Relaxed crystal structures

Nb3V2Ge (Cmmm), relaxed in r2SCAN:
{"group": "Cmmm", "cell": {"a": 4.304, "b": 13.151, "c": 3.37}, "sites": [["Nb", "2a", 0, 0, 0], ["Nb", "4i", 0, 0.3312, 0], ["V", "4j", 0, 0.1609, 0.5], ["Ge", "2c", 0.5, 0, 0.5]]}

Nb3V2Ge (Fd-3m), relaxed in r2SCAN:
{"group": "Fd-3m", "origin": 2, "cell": {"a": 11.566}, "sites": [["Nb", "48f", 0.3183, 0.125, 0.125], ["V", "32e", 0.2857, 0.2857, 0.2857], ["Ge", "16d", 0.5, 0.5, 0.5]]}

Nb3V2Ge (P42/mmc), relaxed in r2SCAN:
{"group": "P4_2/mmc", "cell": {"a": 5.061, "c": 15.056}, "sites": [["V", "2e", 0, 0, 0.25], ["V", "4g", 0, 0, 0.0797], ["V", "2c", 0, 0.5, 0], ["Ge", "4i", 0, 0.5, 0.3328], ["Nb", "4k", 0.2537, 0.5, 0.5], ["Nb", "8p", 0.5, 0.2446, 0.3352]]}

Nb3V2Ge (C2/m), relaxed in r2SCAN:
{"group": "C2/m", "cell": {"a": 8.96, "b": 14.927, "c": 14.595, "beta": 102.53}, "sites": [["Ge", "2a", 0, 0, 0], ["V", "4g", 0, 0.3339, 0], ["Nb", "4i", 0.3448, 0, 0.0346], ["Nb", "8j", 0.3428, 0.3323, 0.033], ["Ge", "4i", 0.8763, 0, 0.1573], ["Ge", "8j", 0.8757, 0.333, 0.1474], ["V", "8j", 0.1259, 0.0848, 0.146], ["V", "8j", 0.1253, 0.2501, 0.1422], ["V", "8j", 0.1243, 0.4175, 0.1407], ["Nb", "4i", 0.4009, 0, 0.2328], ["Nb", "8j", 0.4085, 0.3325, 0.2335], ["Nb", "4i", 0.1051, 0, 0.3228], ["Nb", "8j", 0.106, 0.3336, 0.3215], ["Nb", "4i", 0.7655, 0, 0.3246], ["Nb", "8j", 0.7667, 0.3319, 0.3203], ["Nb", "4i", 0.4665, 0, 0.4066], ["Nb", "8j", 0.4665, 0.3338, 0.4075], ["Ge", "2c", 0, 0, 0.5], ["Ge", "4h", 0, 0.3333, 0.5], ["V", "4f", 0.25, 0.25, 0.5], ["V", "8j", 0.2502, 0.0833, 0.499]]}

Nb3V2Ge (C2), relaxed in r2SCAN:
{"group": "C2", "cell": {"a": 7.198, "b": 7.205, "c": 36.721, "beta": 88.66}, "sites": [["Nb", "2a", 0, 0.0446, 0], ["Nb", "4c", 0.2559, 0.2947, 0.0474], ["Nb", "4c", 0.0137, 0.534, 0.0961], ["Nb", "4c", 0.7699, 0.273, 0.143], ["Nb", "4c", 0.0253, 0.0117, 0.1919], ["Nb", "4c", 0.2756, 0.2555, 0.2403], ["Nb", "4c", 0.0253, 0.5007, 0.2828], ["Nb", "4c", 0.0173, 0.4998, 0.3574], ["Nb", "4c", 0.0085, 0.4999, 0.4282], ["Nb", "2b", 0, 0.5, 0.5], ["V", "4c", 0.8798, 0.4273, 0.0238], ["V", "4c", 0.125, 0.6755, 0.0245], ["Ge", "4c", 0.8856, 0.1636, 0.0714], ["V", "4c", 0.636, 0.416, 0.071], ["V", "4c", 0.1416, 0.1537, 0.1195], ["V", "4c", 0.3914, 0.4041, 0.1199], ["V", "4c", 0.1483, 0.392, 0.1679], ["Ge", "4c", 0.8965, 0.6428, 0.1679], ["V", "4c", 0.9024, 0.3774, 0.2148], ["V", "4c", 0.1567, 0.632, 0.2149], ["V", "4c", 0.906, 0.1224, 0.263], ["V", "4c", 0.6496, 0.3787, 0.2626], ["Nb", "4c", 0.1493, 0.1274, 0.3213], ["Nb", "4c", 0.3937, 0.3723, 0.3214], ["Ge", "4c", 0.7707, 0.2501, 0.3257], ["Nb", "4c", 0.8868, 0.1261, 0.3942], ["Nb", "4c", 0.6389, 0.3732, 0.3942], ["Ge", "4c", 0.2626, 0.25, 0.394], ["Nb", "4c", 0.1312, 0.1264, 0.4647], ["Nb", "4c", 0.3773, 0.3734, 0.4647], ["Ge", "4c", 0.7542, 0.25, 0.465]]}

Nb3V2Ge (P1), relaxed in r2SCAN:
{"group": "P1", "cell": {"a": 9.782, "b": 9.776, "c": 5.003, "alpha": 90.2, "beta": 90.02, "gamma": 90.36}, "sites": [["V", "1a", 0, 0, 0], ["V", "1a", 0.4988, 0.506, 0.4912], ["Ge", "1a", 0.7446, 0.0694, -0.0024], ["Ge", "1a", 0.2589, 0.9359, -0.0093], ["V", "1a", 0.0636, 0.7524, -0.0121], ["V", "1a", 0.9361, 0.2549, 0.0023], ["Ge", "1a", 0.4346, 0.2484, 0.4873], ["Ge", "1a", 0.5643, 0.7663, 0.4963], ["Ge", "1a", 0.76, 0.567, 0.4875], ["V", "1a", 0.2473, 0.4368, 0.4902], ["Nb", "1a", 0.4684, 0.1308, -0.0075], ["Nb", "1a", 0.5369, 0.8777, -0.0068], ["Nb", "1a", 0.1284, 0.4698, -0.0106], ["Nb", "1a", 0.8742, 0.5411, -0.0094], ["Nb", "1a", 0.3746, 0.9733, 0.4914], ["Nb", "1a", 0.6269, 0.0381, 0.4945], ["Nb", "1a", 0.0342, 0.6339, 0.4908], ["Nb", "1a", 0.9679, 0.3745, 0.4917], ["Nb", "1a", 0.3963, 0.4049, -0.0117], ["Nb", "1a", 0.6068, 0.6103, -0.0086], ["Nb", "1a", 0.1015, 0.8965, 0.4914], ["Nb", "1a", 0.8993, 0.1062, 0.5009], ["V", "1a", 0.1751, 0.183, 0.2438], ["Nb", "1a", 0.1789, 0.1824, 0.7424], ["V", "1a", 0.8227, 0.8269, 0.2362], ["V", "1a", 0.8227, 0.826, 0.7498], ["Nb", "1a", 0.3205, 0.6835, 0.2411], ["V", "1a", 0.3227, 0.6776, 0.7365], ["V", "1a", 0.6839, 0.3245, 0.2421], ["Nb", "1a", 0.6852, 0.3235, 0.7477]]}

Nb2V3Ge (R-3m), relaxed in r2SCAN:
{"group": "R-3m", "cell": {"a": 4.928, "c": 12.834}, "sites": [["Ge", "3a", 0, 0, 0], ["V", "9d", 0.5, 0, 0.5], ["Nb", "6c", 0, 0, 0.3745]]}

Nb3V2Ge (C2/c), relaxed in r2SCAN:
{"group": "C2/c", "cell": {"a": 7.177, "b": 7.177, "c": 37.017, "beta": 88.76}, "sites": [["Nb", "8f", 0.8794, 0.1212, -0.0006], ["Ge", "4b", 0, 0.5, 0], ["Nb", "8f", 0.2497, 0.2461, 0.0391], ["V", "8f", 0.8629, 0.3705, 0.0612], ["V", "8f", 0.1231, 0.6303, 0.0612], ["Nb", "8f", 0.0001, -0.0092, 0.0823], ["Ge", "8f", 0.1248, 0.363, 0.1075], ["V", "8f", 0.8749, 0.6131, 0.1076], ["Nb", "8f", 0.7488, 0.2362, 0.1329], ["V", "8f", 0.1256, 0.0979, 0.1543], ["V", "8f", 0.3847, 0.3566, 0.1542], ["Nb", "8f", -0.0019, 0.4821, 0.176], ["Nb", "8f", 0.8737, 0.1019, 0.213], ["Nb", "8f", 0.6273, 0.3477, 0.2138], ["Ge", "8f", 0.2515, 0.2235, 0.217], ["Nb", "4e", 0, 0.4753, 0.25]]}

Nb3V2Ge (C2), relaxed in r2SCAN:
{"group": "C2", "cell": {"a": 7.183, "b": 7.188, "c": 29.545, "beta": 89.15}, "sites": [["Nb", "2a", 0, 0.5278, 0], ["Nb", "4c", 0.759, 0.2771, 0.0582], ["Nb", "4c", 0.0162, 0.0191, 0.1206], ["Nb", "4c", 0.2688, 0.2623, 0.18], ["Nb", "4c", 0.0187, 0.506, 0.2327], ["Nb", "4c", 0.0117, 0.5012, 0.323], ["Nb", "4c", 0.0059, 0.502, 0.4107], ["Nb", "2b", 0, 0.5, 0.5], ["V", "4c", 0.1271, 0.1593, 0.0305], ["V", "4c", 0.3804, 0.4103, 0.0298], ["V", "4c", 0.1394, 0.3994, 0.0891], ["Ge", "4c", 0.8879, 0.6484, 0.0896], ["V", "4c", 0.8953, 0.3849, 0.1488], ["V", "4c", 0.1486, 0.6379, 0.1487], ["V", "4c", 0.9022, 0.1284, 0.2085], ["V", "4c", 0.6437, 0.3874, 0.2083], ["V", "4c", 0.1413, 0.1279, 0.2781], ["Nb", "4c", 0.3863, 0.3742, 0.2799], ["Ge", "4c", 0.7655, 0.2543, 0.2848], ["Nb", "4c", 0.8832, 0.1255, 0.3684], ["Nb", "4c", 0.6334, 0.3761, 0.3684], ["Ge", "4c", 0.2571, 0.2503, 0.3676], ["Nb", "4c", 0.13, 0.1278, 0.4557], ["Nb", "4c", 0.3766, 0.3742, 0.4563], ["Ge", "4c", 0.7529, 0.2507, 0.4565]]}

Nb10V7Ge3 (C2/m), relaxed in r2SCAN:
{"group": "C2/m", "cell": {"a": 8.99, "b": 4.993, "c": 14.509, "beta": 102.8}, "sites": [["Nb", "4i", 0.1062, 0, 0.321], ["Nb", "4i", 0.2333, 0, 0.6808], ["Nb", "4i", 0.3437, 0, 0.0343], ["Nb", "4i", 0.4052, 0, 0.2326], ["Nb", "4i", 0.4675, 0, 0.4068], ["V", "2a", 0, 0, 0], ["V", "4f", 0.25, 0.25, 0.5], ["V", "8j", 0.1236, 0.2508, 0.1418], ["Ge", "2c", 0, 0, 0.5], ["Ge", "4i", 0.1257, 0, 0.8531]]}

Nb3V2Ge (P21/m), relaxed in r2SCAN:
{"group": "P2_1/m", "cell": {"a": 6.904, "b": 3.331, "c": 33.518, "beta": 92.22}, "sites": [["Nb", "2e", 0.006, 0.25, 0.1367], ["Nb", "2e", 0.0494, 0.25, 0.4659], ["Nb", "2e", 0.2516, 0.25, 0.5585], ["Nb", "2e", 0.3219, 0.25, 0.8943], ["Nb", "2e", 0.3427, 0.25, 0.272], ["Nb", "2e", 0.4475, 0.25, 0.4194], ["Nb", "2e", 0.466, 0.25, 0.6551], ["Nb", "2e", 0.5114, 0.25, 0.1775], ["Nb", "2e", 0.6473, 0.25, 0.5108], ["Nb", "2e", 0.8047, 0.25, 0.7913], ["Nb", "2e", 0.8622, 0.25, 0.3756], ["Nb", "2e", 0.9742, 0.25, 0.6971], ["V", "2e", 0.1524, 0.25, 0.0077], ["V", "2e", 0.3776, 0.25, 0.7535], ["V", "2e", 0.3851, 0.25, 0.0778], ["V", "2e", 0.5315, 0.25, 0.9744], ["V", "2e", 0.7828, 0.25, 0.0473], ["V", "2e", 0.8533, 0.25, 0.5977], ["V", "2e", 0.9152, 0.25, 0.2346], ["V", "2e", 0.9225, 0.25, 0.9353], ["Ge", "2e", 0.1864, 0.25, 0.8177], ["Ge", "2e", 0.2338, 0.25, 0.3491], ["Ge", "2e", 0.6976, 0.25, 0.869], ["Ge", "2e", 0.7238, 0.25, 0.2989]]}
